Relaxed surfaces of Zr4N (Cmce)

Miller indices refer to the conventional cell with roughly a = 6.5 Å, b = 11.5 Å, c = 5.3 Å. A slab's termination, or an adsorbate's site, needn't be the most stable one. Unless it was free, the lattice is the bulk crystal's, which may come from another functional.

A (010) slab (6 N and 24 Zr atoms), relaxed in r2SCAN+rVV10:
30
Lattice="5.2408 0 0 0 6.4518 0 0 0 30.2702" pbc="T T F"
Zr 1.204 0 7.584
Zr 1.416 3.226 7.584
Zr 3.931 1.613 8.599
Zr 3.931 4.839 8.599
N 0.013 0 9.389
N 2.607 3.226 9.389
Zr 1.31 1.613 10.258
Zr 1.31 4.839 10.258
Zr 4.036 0 11.318
Zr 3.825 3.226 11.318
Zr 1.413 0 13.221
Zr 1.207 3.226 13.221
Zr 3.931 1.613 14.299
Zr 3.931 4.839 14.299
N 2.62 0 15.135
N 0 3.226 15.135
Zr 1.31 1.613 15.971
Zr 1.31 4.839 15.971
Zr 3.828 0 17.049
Zr 4.034 3.226 17.049
Zr 1.205 0 18.952
Zr 1.415 3.226 18.952
Zr 3.931 1.613 20.013
Zr 3.931 4.839 20.013
N 5.227 0 20.881
N 2.634 3.226 20.881
Zr 1.31 1.613 21.671
Zr 1.31 4.839 21.671
Zr 4.036 0 22.686
Zr 3.825 3.226 22.686

A (221) slab (20 N and 80 Zr atoms), relaxed in r2SCAN+rVV10:
100
Lattice="12.3081 0 0 -3.382 12.6992 0 0 0 27.3838" pbc="T T F"
Zr 10.757 1.242 8.556
Zr 4.801 1.312 8.604
N 8.896 2.392 8.596
Zr 10.019 4.32 8.632
Zr 3.058 7.638 8.621
N 7.305 8.733 8.648
Zr 8.332 10.641 8.64
Zr 4.014 4.398 8.656
Zr 9.22 7.609 8.718
Zr 2.251 10.708 8.664
N 0.413 1.645 8.759
Zr 1.831 0.233 8.956
Zr 7.006 3.422 9.008
Zr 0.915 3.622 8.984
Zr -0.066 6.712 9.023
Zr 6.191 6.815 9.043
Zr -0.839 9.751 9.049
Zr 5.31 9.758 9.013
Zr 7.777 0.445 9.056
N 5.042 2.993 9.985
N 3.341 9.321 9.975
Zr 2.161 5.596 10.932
Zr 3.109 2.536 11.016
Zr 9.171 2.496 10.988
Zr 8.435 5.598 11.024
Zr 1.379 8.852 11.012
Zr 7.484 8.874 11.02
Zr 0.512 11.888 10.962
Zr 6.723 11.96 11.018
N 1.103 3.555 11.166
N -0.599 9.909 11.236
Zr 0.054 1.555 11.252
Zr 6.086 1.562 11.389
Zr -0.88 4.632 11.433
Zr 4.395 7.885 11.37
Zr -2.555 10.994 11.445
Zr 5.345 4.646 11.471
Zr -1.634 7.914 11.492
Zr 3.628 10.967 11.466
N 9.489 4.145 12.466
N 7.787 10.549 12.48
Zr 1.301 3.641 13.425
Zr 8.254 0.407 13.471
Zr 2.237 0.473 13.542
Zr 7.535 3.718 13.48
Zr 0.575 6.757 13.512
Zr 6.572 6.766 13.468
Zr -0.372 10.049 13.452
Zr 5.835 10.088 13.484
N 5.554 4.755 13.694
N 3.843 11.103 13.689
Zr 10.542 2.686 13.842
Zr 4.526 2.753 13.913
Zr 3.562 5.771 13.9
Zr 9.769 5.809 13.932
Zr 2.825 9.093 13.916
Zr 8.822 9.102 13.872
Zr 1.862 12.14 13.904
Zr 8.096 12.218 13.959
N 1.61 5.309 14.904
N -0.092 11.713 14.917
Zr -0.356 4.865 15.939
Zr 5.769 4.891 15.918
Zr -1.277 7.945 15.891
Zr 4.052 11.212 15.913
Zr 6.693 1.597 15.995
Zr 5.002 7.974 16.014
Zr -2.031 11.226 15.95
Zr 0.417 1.604 16.132
N 9.997 5.949 16.148
N 8.294 12.304 16.218
Zr 9.67 0.623 16.367
Zr 3.608 0.663 16.395
Zr 2.674 3.898 16.365
Zr 8.885 3.97 16.422
Zr 1.913 6.984 16.364
Zr 8.018 7.006 16.372
Zr 0.962 10.26 16.36
Zr 7.236 10.262 16.452
N 7.738 0.166 17.399
N 6.056 6.537 17.409
Zr 5.002 2.714 18.328
Zr 10.236 6.108 18.334
Zr 3.206 9.044 18.341
Zr 10.948 2.926 18.428
Zr 4.087 6.101 18.371
Zr 9.463 9.146 18.361
Zr 8.482 12.236 18.4
Zr 2.391 12.436 18.376
N 0.058 1.514 18.625
Zr 1.065 5.218 18.744
Zr 7.146 5.15 18.72
N 2.092 7.125 18.735
Zr 0.177 8.249 18.666
Zr 5.383 11.461 18.727
N 3.883 0.767 18.788
Zr 7.978 1.847 18.78
Zr 2.022 1.917 18.827
Zr 6.339 8.22 18.763
Zr -0.622 11.539 18.751

A (041) slab (20 N and 80 Zr atoms), relaxed in r2SCAN+rVV10:
100
Lattice="6.4518 0 0 0 23.8858 0 0 0 27.5601" pbc="T T F"
Zr 0 2.221 8.529
N 0 0.249 8.566
N 3.226 21.428 8.619
Zr 3.226 2.187 8.698
N 0 9.684 8.741
Zr 0 13.938 8.711
Zr 1.613 19.948 8.714
Zr 4.839 19.948 8.714
Zr 1.616 8.162 8.764
Zr 4.836 8.162 8.764
Zr 3.226 13.921 8.76
Zr 3.226 5.394 8.998
Zr 0 17.205 9.04
Zr 1.696 23.05 8.986
Zr 4.756 23.05 8.986
Zr 0 5.385 9.053
Zr 1.549 11.233 9.118
Zr 4.903 11.233 9.118
Zr 3.226 17.116 9.098
N 3.226 7.378 10.041
N 0 19.194 10.023
Zr 3.226 21.313 11.037
Zr 1.615 3.504 11.073
Zr 4.837 3.504 11.073
Zr 0 9.463 11.121
Zr 0 21.188 11.069
Zr 3.226 9.349 11.158
Zr 1.613 15.363 11.177
Zr 4.839 15.363 11.177
N 0 5.088 11.254
N 3.226 16.942 11.304
Zr 0 0.63 11.366
Zr 3.226 0.736 11.384
Zr 1.622 6.615 11.41
Zr 4.83 6.615 11.41
Zr 1.608 18.477 11.413
Zr 4.844 18.477 11.413
Zr 0 12.667 11.544
Zr 3.226 12.564 11.625
N 3.226 2.752 12.458
N 0 14.665 12.592
Zr 0 4.862 13.489
Zr 3.226 16.78 13.549
N 0 0.441 13.644
Zr 3.226 4.712 13.574
Zr 0 16.658 13.634
Zr 1.614 22.774 13.586
Zr 4.838 22.774 13.586
Zr 1.601 1.995 13.788
Zr 4.851 1.995 13.788
Zr 1.625 10.837 13.772
Zr 4.827 10.837 13.772
N 3.226 12.39 13.917
Zr 3.226 20.059 13.927
Zr 0 8.12 13.986
Zr 1.612 13.943 13.974
Zr 4.84 13.943 13.974
Zr 0 19.937 14.011
Zr 3.226 7.969 14.071
N 3.226 22.052 14.968
N 0 10.079 15.102
Zr 0 0.267 15.935
Zr 3.226 0.164 16.016
Zr 1.618 18.24 16.147
Zr 4.834 18.24 16.147
Zr 1.604 6.216 16.15
Zr 4.848 6.216 16.15
Zr 0 12.095 16.176
Zr 3.226 12.201 16.194
N 3.226 7.743 16.306
N 0 19.775 16.256
Zr 3.226 3.368 16.44
Zr 0 3.482 16.402
Zr 1.613 21.354 16.383
Zr 4.839 21.354 16.383
Zr 1.611 9.327 16.487
Zr 4.841 9.327 16.487
Zr 0 15.404 16.523
Zr 3.226 15.529 16.491
N 0 5.453 17.519
N 3.226 17.523 17.537
Zr 1.677 1.598 18.442
Zr 4.775 1.598 18.442
Zr 3.226 7.447 18.507
Zr 3.226 19.512 18.52
Zr 0 19.601 18.462
Zr 0 7.437 18.562
Zr 1.53 13.667 18.574
Zr 4.922 13.667 18.574
N 3.226 3.147 18.819
Zr 1.61 4.669 18.797
Zr 4.842 4.669 18.797
Zr 1.613 16.769 18.846
Zr 4.839 16.769 18.846
Zr 0 22.796 18.8
Zr 3.226 22.779 18.849
Zr 0 10.644 18.862
N 0 15.288 18.941
Zr 3.226 10.61 19.031
N 3.226 12.582 18.994

A (110) slab (12 N and 48 Zr atoms), relaxed in r2SCAN+rVV10:
60
Lattice="5.2408 0 0 0 13.1418 0 0 0 31.8624" pbc="T T F"
Zr 3.917 11.146 8.375
Zr 3.841 1.83 8.471
Zr 3.78 8.027 8.527
Zr 3.927 4.919 8.58
N 4.439 13.014 8.854
Zr 1.253 0.046 9.329
Zr 1.275 3.247 9.41
Zr 1.351 9.774 9.434
Zr 1.234 6.562 9.486
N 2.616 1.603 10.245
N 2.602 8.113 10.324
Zr 3.907 13.072 11.1
Zr 3.9 3.134 11.319
Zr 3.829 6.49 11.292
Zr 3.933 9.663 11.283
Zr 1.313 1.609 12.121
Zr 1.205 4.819 12.186
Zr 1.317 8.222 12.173
Zr 1.256 11.419 12.162
N 5.239 3.155 13.117
N 0.006 9.772 13.113
Zr 4.024 1.488 14.028
Zr 3.916 4.679 14.113
Zr 4.029 8.098 14.072
Zr 3.92 11.288 14.084
Zr 1.298 3.219 14.938
Zr 1.298 9.827 14.939
Zr 1.41 6.409 15.005
Zr 1.408 13.006 15.009
N 2.61 4.738 15.939
N 2.631 11.335 15.924
Zr 3.832 3.067 16.854
Zr 3.943 6.247 16.923
Zr 3.831 9.664 16.857
Zr 3.942 12.854 16.925
Zr 1.324 11.395 17.749
Zr 1.216 1.443 17.834
Zr 1.321 4.786 17.778
Zr 1.212 7.975 17.791
N 5.235 6.301 18.75
N 0.002 12.918 18.745
Zr 3.928 1.322 19.741
Zr 3.985 4.655 19.7
Zr 3.923 7.852 19.689
Zr 4.036 11.254 19.677
Zr 1.34 12.939 20.544
Zr 1.308 6.411 20.579
Zr 1.412 9.583 20.571
Zr 1.334 3.001 20.763
N 2.638 7.96 21.538
N 2.625 1.329 21.618
Zr 3.89 6.3 22.428
Zr 4.006 9.511 22.376
Zr 3.988 2.886 22.534
Zr 3.966 12.827 22.453
N 0.802 3.06 23.008
Zr 1.46 8.046 23.336
Zr 1.313 11.154 23.282
Zr 1.399 1.102 23.392
Zr 1.323 4.928 23.487
